Relaxed crystal structures

LuYAsTe (R3m), relaxed in r2SCAN+rVV10:
{"group": "R3m", "cell": {"a": 4.13, "c": 20.863}, "sites": [["Y", "3a", 0, 0, 0], ["Lu", "3a", 0, 0, 0.4779], ["As", "3a", 0, 0, 0.7417], ["Te", "3a", 0, 0, 0.2367]]}

YThSbAs (R3m), relaxed in r2SCAN+rVV10:
{"group": "R3m", "cell": {"a": 4.294, "c": 21.132}, "sites": [["Y", "3a", 0, 0, 0], ["Th", "3a", 0, 0, 0.4875], ["As", "3a", 0, 0, 0.7412], ["Sb", "3a", 0, 0, 0.2466]]}

KCuZnAs (R3m), relaxed in r2SCAN+rVV10:
{"group": "R3m", "cell": {"a": 4.132, "c": 18.753}, "sites": [["As", "3a", 0, 0, 0], ["Cu", "3a", 0, 0, 0.3562], ["K", "3a", 0, 0, 0.5386], ["Zn", "3a", 0, 0, 0.7354]]}

ScZrAsTe (R3m), relaxed in r2SCAN+rVV10:
{"group": "R3m", "cell": {"a": 3.867, "c": 20.593}, "sites": [["As", "3a", 0, 0, 0], ["Zr", "3a", 0, 0, 0.4084], ["Te", "3a", 0, 0, 0.1702], ["Sc", "3a", 0, 0, 0.5984]]}

HfZrAsTe (R3m), relaxed in r2SCAN+rVV10:
{"group": "R3m", "cell": {"a": 3.85, "c": 20.538}, "sites": [["As", "3a", 0, 0, 0], ["Zr", "3a", 0, 0, 0.4052], ["Te", "3a", 0, 0, 0.1714], ["Hf", "3a", 0, 0, 0.5983]]}

HfAs (R3m), relaxed in r2SCAN+rVV10:
{"group": "R3m", "cell": {"a": 3.719, "c": 19.624}, "sites": [["As", "3a", 0, 0, 0], ["Hf", "3a", 0, 0, 0.4135], ["As", "3a", 0, 0, 0.1691], ["Hf", "3a", 0, 0, 0.5891]]}

Li2CaAs (R3m), relaxed in r2SCAN:
{"group": "R3m", "cell": {"a": 4.341, "c": 15.572}, "sites": [["As", "3a", 0, 0, 0], ["Li", "3a", 0, 0, 0.3311], ["Li", "3a", 0, 0, 0.6025], ["Ca", "3a", 0, 0, 0.7965]]}

LuYGeAs (R3m), relaxed in r2SCAN+rVV10:
{"group": "R3m", "cell": {"a": 3.966, "c": 20.903}, "sites": [["Y", "3a", 0, 0, 0], ["Lu", "3a", 0, 0, 0.4937], ["As", "3a", 0, 0, 0.7492], ["Ge", "3a", 0, 0, 0.2446]]}

LuScSbAs (R3m), relaxed in r2SCAN+rVV10:
{"group": "R3m", "cell": {"a": 4.049, "c": 20.102}, "sites": [["Sc", "3a", 0, 0, 0], ["Lu", "3a", 0, 0, 0.4873], ["As", "3a", 0, 0, 0.7414], ["Sb", "3a", 0, 0, 0.247]]}

ScHfSiAs (R3m), relaxed in r2SCAN:
{"group": "R3m", "cell": {"a": 3.816, "c": 18.969}, "sites": [["Sc", "3a", 0, 0, 0], ["Hf", "3a", 0, 0, 0.503], ["As", "3a", 0, 0, 0.7521], ["Si", "3a", 0, 0, 0.2501]]}

YThGeAs (R3m), relaxed in r2SCAN+rVV10:
{"group": "R3m", "cell": {"a": 4.219, "c": 20.47}, "sites": [["Y", "3a", 0, 0, 0], ["Th", "3a", 0, 0, 0.5022], ["As", "3a", 0, 0, 0.7486], ["Ge", "3a", 0, 0, 0.2522]]}
